Relaxed structures from a DFT study of Re on Si's site in SiC (P63mc)

They can include metastable forms and reference structures, such as a clean host or a free molecule. Learned potentials proposed many of the starting structures, and made any amorphous part.

A periodic cell (C80ReSi79, net moment 1 μB), relaxed in HSE06:
160
Lattice="-6.1558 10.6622 0 7.6948 -2.6655 -10.0772 -12.3116 -5.3311 0" pbc="T T T"
Si -7.695 -2.666 -10.074
Si -4.617 -2.667 -10.076
Si 4.616 -2.669 -10.074
Si 3.078 -0.001 -10.075
Si 6.155 -0.003 -10.075
Si 1.538 2.666 -10.074
C -6.158 -5.333 -8.186
C -3.084 -5.328 -8.188
C -7.692 -2.667 -8.186
C -4.619 -2.67 -8.187
C -1.542 -2.666 -8.189
C 1.526 -2.654 -8.19
C 4.617 -2.667 -8.185
C -9.204 0.003 -8.189
C -6.147 -0.001 -8.188
C -3.081 -0.015 -8.192
C 0.007 -0.016 -8.192
C 3.078 -0.002 -8.186
C -1.53 2.568 -8.236
C -10.759 2.677 -8.19
C -7.692 2.667 -8.189
C -4.618 2.664 -8.188
C 1.544 2.662 -8.184
C -6.183 5.335 -8.19
C -3.167 5.377 -8.212
C 0.094 5.369 -8.23
Si -4.616 -6.214 -7.557
Si -6.156 -3.557 -7.557
Si -3.08 -3.554 -7.558
Si -0.007 -3.552 -7.556
Si -7.68 -0.89 -7.557
Si -4.616 -0.896 -7.558
Si -1.538 -0.892 -7.558
Si 1.538 -0.889 -7.556
Si 4.617 -0.888 -7.556
Si 0.016 1.748 -7.553
Si -9.226 1.778 -7.557
Si -6.155 1.775 -7.558
Si -3.088 1.755 -7.558
Si 3.082 1.775 -7.556
Si -7.708 4.444 -7.557
Si -4.657 4.442 -7.556
Si 1.581 4.443 -7.552
Si -3.095 7.135 -7.556
Si 0.015 7.127 -7.559
Re -1.536 4.439 -7.542
C -7.697 -6.22 -5.662
C -9.236 -3.553 -5.662
C -6.157 -3.555 -5.662
C -3.079 -3.553 -5.663
C -10.773 -0.884 -5.658
C -7.692 -0.888 -5.662
C -4.616 -0.889 -5.663
C -1.539 -0.887 -5.663
C 1.536 -0.885 -5.662
C -12.31 1.78 -5.665
C -9.232 1.777 -5.663
C -6.155 1.777 -5.665
C -3.079 1.776 -5.664
C -0.005 1.78 -5.66
C -10.774 4.444 -5.663
C -7.699 4.443 -5.663
C -4.625 4.446 -5.659
C -6.158 7.11 -5.662
C -3.085 7.114 -5.66
C -1.549 4.452 -5.529
Si -6.158 -5.332 -5.04
Si -7.696 -2.666 -5.04
Si -4.618 -2.666 -5.041
Si -1.541 -2.664 -5.04
Si -12.308 0.014 -5.014
Si -9.232 0.001 -5.037
Si -6.154 0.001 -5.04
Si -3.078 -0.001 -5.039
Si -0.002 0.003 -5.038
Si 3.076 0.001 -5.038
Si -10.772 2.666 -5.041
Si -7.693 2.665 -5.042
Si -4.618 2.668 -5.038
Si -1.548 2.659 -5.015
Si 1.536 2.668 -5.038
Si -9.236 5.332 -5.04
Si -6.162 5.333 -5.038
Si -3.097 5.344 -5.006
Si -4.62 8 -5.039
Si -1.541 7.996 -5.039
C -7.697 -2.666 -3.152
C -4.619 -2.666 -3.152
C -6.154 0.001 -3.153
C 0 0.002 -3.151
C -10.773 2.663 -3.154
C -7.691 2.664 -3.155
C -12.313 5.33 -3.152
C -9.235 5.33 -3.152
C -7.694 7.998 -3.151
C -4.615 7.996 -3.151
C -9.234 -5.331 -3.15
C -10.774 -2.665 -3.149
C -12.301 0.005 -3.128
C -9.231 0.001 -3.149
C -3.078 0 -3.149
C -13.849 2.664 -3.15
C -4.616 2.666 -3.149
C -1.539 2.653 -3.127
C -6.157 5.332 -3.15
C -3.087 5.336 -3.125
Si -10.772 -4.441 -2.519
Si -7.695 -4.442 -2.52
Si -12.312 -1.778 -2.513
Si -9.235 -1.776 -2.52
Si -6.16 -1.775 -2.526
Si -3.079 -1.776 -2.523
Si -13.849 0.889 -2.512
Si -10.767 0.89 -2.51
Si -7.693 0.888 -2.521
Si -4.616 0.888 -2.518
Si -1.539 0.882 -2.508
Si -9.232 3.547 -2.532
Si -15.388 3.554 -2.52
Si -12.31 3.553 -2.52
Si -6.155 3.555 -2.519
Si -3.078 3.552 -2.512
Si -10.776 6.219 -2.525
Si -7.694 6.219 -2.524
Si -4.623 6.223 -2.508
Si -6.149 8.889 -2.528
C -10.77 -4.44 -0.625
C -12.313 -1.779 -0.619
C -9.237 -1.776 -0.626
C -6.167 -1.772 -0.635
C -13.85 0.889 -0.619
C -10.771 0.887 -0.619
C -7.695 0.887 -0.627
C -4.617 0.887 -0.622
C -1.539 0.882 -0.616
C -9.231 3.536 -0.645
C -15.383 3.555 -0.625
C -12.308 3.554 -0.625
C -6.155 3.554 -0.623
C -3.079 3.553 -0.618
C -13.849 6.22 -0.624
C -10.774 6.219 -0.63
C -7.693 6.219 -0.632
C -4.619 6.221 -0.616
C -9.235 8.885 -0.627
C -6.138 8.892 -0.641
Si -12.306 -5.33 -0.001
Si -10.774 -2.665 0
Si -7.701 -2.664 -0.002
Si -9.233 0 0
Si -6.158 0.001 -0.002
Si -16.92 2.667 -0.001
Si -13.846 2.665 0.001
Si -10.771 2.662 -0.003
Si -7.693 2.661 -0.005
Si -15.388 5.332 -0.001
Si -12.311 5.331 -0.001
Si -9.234 5.311 -0.038
Si -10.784 8.002 -0.022
Si -7.678 8.006 -0.033

A periodic cell (C80ReSi79, charge +1, net moment 2 μB), relaxed in HSE06:
160
Lattice="-6.1558 10.6622 0 7.6948 -2.6655 -10.0772 -12.3116 -5.3311 0" pbc="T T T"
Si -6.154 -5.319 -10.076
Si -0.05 -5.343 -10.068
Si 1.526 -2.62 -10.067
Si 4.632 -2.617 -10.067
Si 0.003 0.002 -10.076
Si -4.652 2.628 -10.068
Si -1.505 2.632 -10.067
Si 0.05 5.32 -10.066
C -6.156 -5.328 -8.187
C -3.081 -5.331 -8.188
C -7.694 -2.666 -8.188
C -4.616 -2.665 -8.188
C -1.539 -2.666 -8.189
C 1.537 -2.661 -8.186
C 4.62 -2.66 -8.186
C -9.231 -0.001 -8.188
C -6.156 -0.003 -8.188
C -3.078 0 -8.189
C 0.001 0 -8.188
C 3.078 0.001 -8.189
C -10.773 2.665 -8.189
C -7.696 2.664 -8.19
C -4.621 2.66 -8.187
C -1.535 2.661 -8.186
C 1.54 2.665 -8.188
C -6.162 5.33 -8.187
C 0.007 5.331 -8.185
C -3.078 5.331 -8.14
Si -4.619 -6.22 -7.558
Si -6.155 -3.552 -7.557
Si -3.08 -3.554 -7.558
Si -0.003 -3.553 -7.557
Si -7.694 -0.891 -7.557
Si -4.617 -0.89 -7.558
Si -1.538 -0.888 -7.558
Si 1.538 -0.881 -7.552
Si 4.618 -0.88 -7.554
Si -9.234 1.775 -7.557
Si -6.163 1.77 -7.555
Si -3.078 1.773 -7.556
Si 0.007 1.773 -7.552
Si 3.079 1.777 -7.558
Si -7.704 4.439 -7.555
Si 1.549 4.44 -7.552
Si 0.005 7.11 -7.554
Si -4.644 4.427 -7.541
Si -1.511 4.428 -7.54
Si -3.077 7.139 -7.54
C -7.697 -6.22 -5.663
C -9.236 -3.556 -5.665
C -6.155 -3.554 -5.66
C -3.078 -3.554 -5.661
C -10.771 -0.889 -5.661
C -7.695 -0.889 -5.663
C -4.616 -0.888 -5.661
C -1.538 -0.888 -5.665
C 1.538 -0.888 -5.661
C -12.312 1.777 -5.662
C -9.234 1.776 -5.663
C -6.156 1.778 -5.664
C -3.078 1.78 -5.665
C 0 1.776 -5.661
C -10.773 4.442 -5.664
C -7.694 4.441 -5.665
C -4.619 4.441 -5.656
C -1.535 4.441 -5.656
C -6.153 7.106 -5.665
C -3.077 7.111 -5.656
Si -6.159 -5.334 -5.047
Si -7.7 -2.667 -5.048
Si -4.617 -2.665 -5.044
Si -1.535 -2.666 -5.048
Si -12.307 0.001 -5.035
Si -9.233 0 -5.039
Si -6.158 0.003 -5.048
Si -3.076 0.004 -5.048
Si 0 0 -5.038
Si 3.077 0 -5.039
Si -13.848 2.667 -5.036
Si -10.772 2.665 -5.04
Si -7.696 2.665 -5.041
Si -4.618 2.662 -5.037
Si -1.537 2.663 -5.036
Si 1.539 2.665 -5.038
Si -9.232 5.328 -5.048
Si -6.159 5.331 -5.037
Si -3.077 5.331 -5.038
Si -4.618 7.999 -5.036
C -9.235 -5.332 -3.15
C -10.776 -2.666 -3.15
C -7.705 -2.669 -3.158
C -6.157 0.009 -3.158
C -3.075 0.01 -3.158
C -13.851 2.663 -3.15
C -7.693 2.666 -3.152
C -4.617 2.666 -3.15
C -1.539 2.668 -3.15
C -12.319 5.324 -3.158
C -9.226 5.325 -3.158
C -6.155 5.331 -3.15
C -3.078 5.33 -3.151
C -7.684 7.994 -3.159
C -4.614 7.996 -3.15
C -4.616 -2.665 -3.126
C -12.311 0.001 -3.149
C -9.234 0 -3.149
C 0 0 -3.149
C -10.772 2.665 -3.15
Si -6.182 -1.763 -2.559
Si -3.051 -1.762 -2.559
Si -10.773 6.189 -2.559
Si -10.773 -4.442 -2.52
Si -7.699 -4.445 -2.524
Si -12.312 -1.775 -2.519
Si -9.242 -1.776 -2.523
Si -13.851 0.886 -2.519
Si -10.773 0.888 -2.519
Si -7.699 0.893 -2.523
Si -4.616 0.892 -2.524
Si -1.534 0.895 -2.522
Si -12.314 3.546 -2.522
Si -9.232 3.548 -2.524
Si -15.388 3.553 -2.52
Si -6.156 3.554 -2.521
Si -3.078 3.555 -2.52
Si -7.691 6.218 -2.524
Si -4.615 6.219 -2.519
Si -6.147 8.886 -2.522
C -6.244 -1.727 -0.656
C -10.773 6.118 -0.656
C -9.144 8.937 -0.656
C -10.773 -4.441 -0.625
C -12.314 -1.772 -0.625
C -9.253 -1.775 -0.627
C -13.852 0.884 -0.625
C -10.774 0.888 -0.624
C -7.704 0.898 -0.627
C -4.616 0.893 -0.626
C -1.527 0.904 -0.626
C -12.318 3.536 -0.627
C -9.229 3.541 -0.627
C -15.385 3.552 -0.625
C -6.156 3.554 -0.625
C -3.078 3.555 -0.625
C -13.855 6.216 -0.627
C -7.69 6.218 -0.626
C -4.614 6.219 -0.625
C -6.136 8.888 -0.626
Re -10.772 7.997 -0.053
Si -12.307 -5.328 0.001
Si -10.785 -2.666 0.001
Si -12.313 0.001 0
Si -9.24 0.002 0
Si -16.916 2.662 0.001
Si -13.856 2.654 0.001
Si -10.773 2.659 0.001
Si -4.616 2.674 0
Si -15.398 5.325 0
Si -6.146 5.328 0
Si -3.077 5.33 0

A periodic cell (C80ReSi79, charge +2, net moment 1 μB), relaxed in HSE06:
160
Lattice="-6.1558 10.6622 0 7.6948 -2.6655 -10.0772 -12.3116 -5.3311 0" pbc="T T T"
Si -0.071 -5.359 -10.059
Si -1.549 -2.666 -10.075
Si 1.53 -2.607 -10.061
Si 4.628 -2.603 -10.061
Si -9.219 -0.007 -10.076
Si 0.004 0.003 -10.075
Si -4.663 2.626 -10.063
Si -1.495 2.63 -10.063
Si -10.766 2.666 -10.074
Si -7.709 2.654 -10.076
Si 1.555 2.656 -10.076
Si 0.071 5.303 -10.058
C -6.154 -5.327 -8.189
C -3.081 -5.331 -8.189
C -7.694 -2.666 -8.189
C -4.616 -2.665 -8.189
C -1.54 -2.666 -8.189
C 1.533 -2.656 -8.188
C 4.623 -2.656 -8.188
C -9.231 -0.001 -8.189
C -6.155 -0.002 -8.19
C -3.078 0 -8.19
C -0.002 0.002 -8.19
C 3.078 0.002 -8.19
C -10.772 2.665 -8.189
C -7.696 2.663 -8.189
C -4.617 2.661 -8.189
C -1.539 2.662 -8.189
C 1.541 2.664 -8.188
C -6.163 5.33 -8.184
C 0.009 5.329 -8.184
C -3.072 5.363 -8.187
Si -4.619 -6.219 -7.558
Si -6.155 -3.55 -7.56
Si -3.081 -3.554 -7.56
Si -0.009 -3.549 -7.553
Si -7.693 -0.891 -7.557
Si -4.617 -0.89 -7.561
Si -1.54 -0.889 -7.557
Si 1.537 -0.873 -7.551
Si 4.621 -0.872 -7.553
Si -9.235 1.774 -7.555
Si -6.167 1.768 -7.554
Si -3.078 1.767 -7.554
Si 0.01 1.772 -7.551
Si 3.082 1.779 -7.556
Si -7.709 4.435 -7.552
Si 0.008 7.113 -7.552
Si -4.659 4.417 -7.546
Si -1.496 4.417 -7.543
Si 1.555 4.437 -7.548
Si -3.078 7.169 -7.536
C -7.697 -6.219 -5.664
C -9.235 -3.554 -5.662
C -6.156 -3.553 -5.662
C -3.077 -3.554 -5.662
C -10.771 -0.889 -5.66
C -7.694 -0.888 -5.663
C -4.616 -0.887 -5.663
C -1.538 -0.888 -5.663
C 1.538 -0.886 -5.662
C -12.312 1.778 -5.664
C -9.234 1.776 -5.663
C -6.155 1.779 -5.663
C -3.077 1.779 -5.665
C 0 1.778 -5.662
C -10.773 4.442 -5.665
C -7.693 4.441 -5.664
C -4.613 4.446 -5.669
C -1.54 4.445 -5.666
C -6.154 7.109 -5.663
C -3.078 7.114 -5.66
Si -6.158 -5.334 -5.051
Si -4.617 -2.664 -5.058
Si -6.157 0.002 -5.05
Si -9.232 5.327 -5.052
Si -7.698 -2.665 -5.048
Si -1.538 -2.664 -5.048
Si -12.305 0.004 -5.038
Si -9.233 0.001 -5.039
Si -3.076 0.001 -5.05
Si 0 0.002 -5.038
Si 3.077 0.002 -5.039
Si -13.845 2.67 -5.036
Si -10.771 2.665 -5.041
Si -7.697 2.664 -5.041
Si -4.616 2.662 -5.041
Si -1.538 2.662 -5.038
Si 1.539 2.666 -5.037
Si -6.159 5.334 -5.041
Si -3.076 5.336 -5.038
Si -4.62 8.003 -5.035
C -9.235 -5.332 -3.15
C -10.775 -2.667 -3.15
C -12.313 0 -3.152
C -6.156 0.007 -3.153
C -3.077 0.007 -3.151
C -13.851 2.664 -3.151
C -10.773 2.664 -3.152
C -7.694 2.665 -3.152
C -4.616 2.668 -3.154
C -1.539 2.668 -3.153
C -12.319 5.325 -3.159
C -9.226 5.325 -3.16
C -6.153 5.33 -3.154
C -3.078 5.331 -3.155
C -4.615 7.996 -3.151
C -7.701 -2.667 -3.148
C -4.617 -2.664 -3.139
C -9.235 -0.001 -3.149
C 0 0 -3.149
C -7.689 7.995 -3.148
Si -6.175 -1.764 -2.576
Si -3.06 -1.764 -2.574
Si -10.773 6.192 -2.585
Si -10.773 -4.442 -2.52
Si -7.701 -4.448 -2.526
Si -12.312 -1.775 -2.522
Si -9.245 -1.775 -2.523
Si -13.85 0.887 -2.521
Si -10.775 0.887 -2.522
Si -7.702 0.892 -2.526
Si -4.617 0.897 -2.528
Si -1.531 0.895 -2.524
Si -12.313 3.546 -2.527
Si -9.234 3.546 -2.529
Si -15.388 3.553 -2.521
Si -6.156 3.554 -2.523
Si -3.077 3.557 -2.522
Si -7.689 6.214 -2.527
Si -4.614 6.22 -2.521
Si -6.145 8.888 -2.521
C -10.777 6.163 -0.67
C -10.774 -4.443 -0.625
C -12.315 -1.775 -0.627
C -9.253 -1.776 -0.626
C -6.23 -1.765 -0.632
C -13.85 0.886 -0.627
C -10.774 0.888 -0.627
C -7.703 0.89 -0.628
C -4.617 0.891 -0.63
C -1.53 0.894 -0.628
C -12.312 3.544 -0.63
C -9.235 3.547 -0.631
C -15.386 3.55 -0.626
C -6.156 3.551 -0.628
C -3.078 3.554 -0.627
C -13.858 6.211 -0.626
C -7.688 6.211 -0.628
C -4.614 6.217 -0.627
C -9.159 8.903 -0.624
C -6.137 8.886 -0.626
Re -10.772 8.003 -0.051
Si -13.849 -2.654 0.001
Si -10.789 -2.668 0.001
Si -15.387 -0.001 -0.001
Si -12.314 0 -0.001
Si -13.856 2.656 0
Si -10.775 2.657 0
Si -4.614 2.679 0

A periodic cell (C80ReSi79, net moment 1 μB), relaxed in HSE06:
160
Lattice="-6.1558 10.6622 0 7.6948 -2.6655 -10.0772 -12.3116 -5.3311 0" pbc="T T T"
Si -6.153 -5.315 -10.075
Si -0.044 -5.333 -10.07
Si 1.521 -2.647 -10.071
Si 4.641 -2.616 -10.066
Si -4.639 2.628 -10.07
Si -1.53 2.641 -10.071
Si 0.056 5.328 -10.065
C -6.156 -5.326 -8.185
C -3.081 -5.331 -8.187
C -7.695 -2.667 -8.187
C -4.617 -2.664 -8.188
C -1.54 -2.666 -8.189
C 1.536 -2.663 -8.188
C 4.619 -2.657 -8.182
C -9.23 -0.002 -8.187
C -6.156 -0.003 -8.187
C -3.078 0 -8.189
C 0 0 -8.189
C 3.076 0 -8.19
C -10.773 2.665 -8.189
C -7.696 2.664 -8.191
C -4.62 2.663 -8.187
C -1.537 2.662 -8.188
C 1.539 2.665 -8.189
C -6.16 5.329 -8.187
C -3.064 5.338 -8.156
C 0.01 5.329 -8.181
Si -4.619 -6.22 -7.558
Si -6.154 -3.551 -7.554
Si -3.08 -3.553 -7.557
Si 0 -3.556 -7.56
Si -7.694 -0.89 -7.557
Si -4.616 -0.889 -7.556
Si -1.538 -0.888 -7.56
Si 1.537 -0.887 -7.556
Si 4.616 -0.884 -7.555
Si -9.234 1.776 -7.558
Si -6.158 1.776 -7.558
Si -3.078 1.779 -7.56
Si 0.001 1.775 -7.556
Si 3.076 1.775 -7.56
Si -7.697 4.44 -7.558
Si -4.613 4.444 -7.563
Si 1.545 4.441 -7.552
Si -3.081 7.114 -7.551
Si 0.001 7.108 -7.555
Si -1.534 4.437 -7.55
C -7.698 -6.218 -5.665
C -9.238 -3.557 -5.668
C -6.154 -3.552 -5.656
C -3.079 -3.553 -5.658
C -10.769 -0.89 -5.659
C -7.695 -0.889 -5.664
C -4.616 -0.889 -5.657
C -1.538 -0.888 -5.665
C 1.537 -0.888 -5.662
C -12.312 1.777 -5.661
C -9.234 1.776 -5.663
C -6.156 1.779 -5.667
C -3.077 1.781 -5.666
C -0.001 1.776 -5.662
C -10.774 4.442 -5.665
C -7.693 4.441 -5.667
C -4.616 4.443 -5.663
C -1.53 4.441 -5.653
C -6.153 7.107 -5.667
C -3.076 7.115 -5.655
Si -6.161 -5.335 -5.046
Si -7.703 -2.668 -5.047
Si -4.616 -2.665 -5.027
Si -1.533 -2.667 -5.046
Si -12.308 0 -5.036
Si -9.233 0 -5.038
Si -6.157 0.005 -5.047
Si -3.076 0.006 -5.046
Si -0.001 0 -5.039
Si 3.075 -0.001 -5.039
Si -10.773 2.665 -5.04
Si -7.695 2.665 -5.042
Si -4.617 2.667 -5.042
Si -1.537 2.667 -5.038
Si 1.537 2.664 -5.039
Si -9.23 5.327 -5.047
Si -6.154 5.33 -5.042
Si -3.075 5.332 -5.043
Si -4.615 7.997 -5.038
Si -1.539 7.998 -5.038
C -9.237 -5.333 -3.15
C -10.779 -2.667 -3.151
C -7.713 -2.672 -3.166
C -6.159 0.011 -3.165
C -3.075 0.011 -3.16
C -13.852 2.662 -3.15
C -7.694 2.666 -3.154
C -4.618 2.665 -3.151
C -1.54 2.668 -3.15
C -12.325 5.319 -3.165
C -9.225 5.323 -3.165
C -6.156 5.331 -3.151
C -3.079 5.33 -3.152
C -7.684 7.994 -3.16
C -4.615 7.995 -3.15
C -4.62 -2.667 -3.105
C -12.31 0.002 -3.147
C -9.235 0 -3.149
C -0.001 0 -3.149
C -10.772 2.665 -3.15
Si -10.774 -4.443 -2.519
Si -7.698 -4.445 -2.523
Si -12.314 -1.775 -2.519
Si -9.244 -1.779 -2.522
Si -6.196 -1.759 -2.542
Si -3.047 -1.759 -2.539
Si -13.853 0.886 -2.519
Si -10.773 0.889 -2.517
Si -7.697 0.892 -2.522
Si -4.618 0.888 -2.523
Si -1.536 0.896 -2.519
Si -12.316 3.546 -2.521
Si -15.388 3.551 -2.52
Si -9.231 3.55 -2.522
Si -6.156 3.554 -2.522
Si -3.08 3.554 -2.52
Si -10.776 6.176 -2.542
Si -7.695 6.219 -2.523
Si -4.616 6.218 -2.52
Si -6.148 8.885 -2.519
C -6.279 -1.724 -0.672
C -10.788 6.087 -0.672
C -9.089 8.969 -0.66
C -10.773 -4.441 -0.624
C -12.316 -1.768 -0.624
C -9.264 -1.777 -0.628
C -13.856 0.88 -0.624
C -10.775 0.889 -0.624
C -7.705 0.9 -0.627
C -4.619 0.887 -0.626
C -1.52 0.917 -0.624
C -12.324 3.528 -0.627
C -9.227 3.541 -0.628
C -15.381 3.551 -0.625
C -6.157 3.554 -0.626
C -3.082 3.553 -0.625
C -13.856 6.216 -0.626
C -7.696 6.219 -0.626
C -4.616 6.218 -0.624
C -6.122 8.888 -0.625
Re -10.735 8.018 -0.136
Si -12.306 -5.327 0
Si -10.787 -2.664 0
Si -12.312 0.003 0
Si -9.239 0 -0.002
Si -16.912 2.663 0.001
Si -13.854 2.652 0
Si -10.773 2.663 -0.002
Si -7.695 2.666 -0.001
Si -4.62 2.667 -0.002
Si -15.392 5.328 -0.003
Si -6.154 5.329 -0.001
Si -3.081 5.327 0

A periodic cell (C80ReSi79, charge -1), relaxed in HSE06:
160
Lattice="-6.1558 10.6622 0 7.6948 -2.6655 -10.0772 -12.3116 -5.3311 0" pbc="T T T"
Si 4.616 -2.675 -10.071
Si -9.229 0.004 -10.076
Si 3.076 -0.001 -10.075
Si 6.154 -0.005 -10.075
Si -10.767 2.666 -10.076
Si 1.532 2.669 -10.071
Si 4.614 2.666 -10.075
C -6.16 -5.334 -8.186
C -3.083 -5.324 -8.189
C -7.694 -2.666 -8.186
C -4.622 -2.674 -8.187
C -1.541 -2.667 -8.19
C 1.526 -2.651 -8.192
C 4.616 -2.666 -8.185
C -9.202 0.006 -8.189
C -6.146 -0.001 -8.188
C -3.087 -0.026 -8.19
C 0.007 -0.019 -8.192
C 3.077 -0.001 -8.187
C -1.54 2.561 -8.232
C -10.752 2.688 -8.189
C -7.69 2.668 -8.191
C -4.617 2.664 -8.19
C 1.54 2.665 -8.186
C -6.184 5.335 -8.194
C -3.17 5.381 -8.232
C 0.095 5.385 -8.231
Si -4.614 -6.211 -7.559
Si -6.159 -3.559 -7.559
Si -3.078 -3.553 -7.56
Si -0.003 -3.553 -7.561
Si -7.682 -0.887 -7.559
Si -4.616 -0.899 -7.559
Si -1.538 -0.892 -7.561
Si 1.536 -0.891 -7.559
Si 4.614 -0.893 -7.558
Si -9.226 1.781 -7.559
Si -6.15 1.778 -7.561
Si -3.08 1.753 -7.566
Si 0 1.757 -7.566
Si 3.075 1.777 -7.559
Si -7.704 4.446 -7.561
Si -4.639 4.451 -7.567
Si 1.563 4.453 -7.566
Si -3.096 7.117 -7.566
Si 0.021 7.122 -7.566
Re -1.538 4.442 -7.489
C -7.696 -6.222 -5.663
C -9.236 -3.555 -5.664
C -6.157 -3.556 -5.664
C -3.078 -3.554 -5.664
C -10.77 -0.884 -5.665
C -7.691 -0.888 -5.664
C -4.616 -0.891 -5.664
C -1.538 -0.89 -5.665
C 1.538 -0.89 -5.663
C -12.307 1.776 -5.666
C -9.23 1.778 -5.664
C -6.152 1.778 -5.667
C -3.076 1.773 -5.665
C -0.003 1.775 -5.666
C -10.772 4.444 -5.664
C -7.696 4.443 -5.665
C -4.619 4.445 -5.666
C -6.156 7.108 -5.665
C -3.081 7.105 -5.666
C -1.539 4.442 -5.462
Si -6.158 -5.334 -5.042
Si -7.698 -2.667 -5.044
Si -4.617 -2.667 -5.041
Si -1.538 -2.665 -5.041
Si -12.313 -0.002 -5.015
Si -9.234 0 -5.043
Si -6.153 0.002 -5.044
Si -3.076 0.002 -5.042
Si -0.001 0.004 -5.043
Si 3.077 -0.001 -5.042
Si -10.774 2.663 -5.044
Si -7.691 2.666 -5.044
Si -4.609 2.669 -5.045
Si -1.539 2.667 -5.013
Si 1.531 2.67 -5.046
Si -9.234 5.331 -5.041
Si -6.153 5.33 -5.042
Si -3.076 5.329 -5.013
Si -4.614 7.993 -5.043
Si -1.539 7.987 -5.045
C -9.234 -5.332 -3.152
C -10.775 -2.664 -3.154
C -7.698 -2.667 -3.157
C -4.619 -2.667 -3.154
C -9.23 0.002 -3.152
C -6.153 0.003 -3.157
C -3.077 -0.003 -3.151
C 0 0.001 -3.153
C -13.849 2.663 -3.152
C -10.771 2.664 -3.155
C -7.69 2.665 -3.157
C -4.615 2.666 -3.151
C -12.313 5.329 -3.153
C -9.234 5.33 -3.154
C -6.157 5.332 -3.151
C -7.693 7.997 -3.153
C -4.615 7.995 -3.153
C -12.295 0.009 -3.12
C -1.54 2.645 -3.118
C -3.095 5.34 -3.118
Si -10.773 -4.441 -2.523
Si -7.695 -4.443 -2.522
Si -12.314 -1.777 -2.516
Si -9.237 -1.776 -2.524
Si -6.162 -1.774 -2.53
Si -3.078 -1.777 -2.52
Si -13.85 0.886 -2.515
Si -10.767 0.89 -2.508
Si -7.692 0.889 -2.523
Si -4.614 0.889 -2.52
Si -1.539 0.88 -2.505
Si -9.232 3.548 -2.529
Si -15.387 3.552 -2.522
Si -12.31 3.551 -2.521
Si -6.154 3.555 -2.52
Si -3.077 3.554 -2.514
Si -10.774 6.218 -2.521
Si -7.694 6.219 -2.52
Si -4.623 6.223 -2.505
Si -6.148 8.889 -2.527
C -10.769 -4.439 -0.627
C -12.314 -1.78 -0.619
C -9.238 -1.775 -0.629
C -6.172 -1.769 -0.646
C -13.851 0.889 -0.618
C -10.769 0.887 -0.617
C -7.695 0.888 -0.63
C -4.616 0.887 -0.624
C -1.539 0.879 -0.613
C -9.233 3.537 -0.645
C -15.383 3.555 -0.627
C -12.308 3.553 -0.626
C -6.156 3.555 -0.624
C -3.08 3.553 -0.617
C -13.848 6.221 -0.627
C -10.773 6.218 -0.632
C -7.695 6.22 -0.63
C -4.623 6.224 -0.613
C -9.234 8.883 -0.63
C -6.138 8.895 -0.643
Si -10.774 -2.664 -0.001
Si -7.699 -2.663 -0.005
Si -12.312 -0.003 0
Si -9.232 0 0
Si -6.158 0 -0.003
Si -13.846 2.665 0
Si -10.77 2.662 0
Si -7.695 2.663 -0.003
Si -15.386 5.333 -0.003
Si -12.306 5.333 0.001
Si -9.234 5.313 -0.015
Si -10.789 8.004 -0.015
Si -7.678 8.006 -0.014
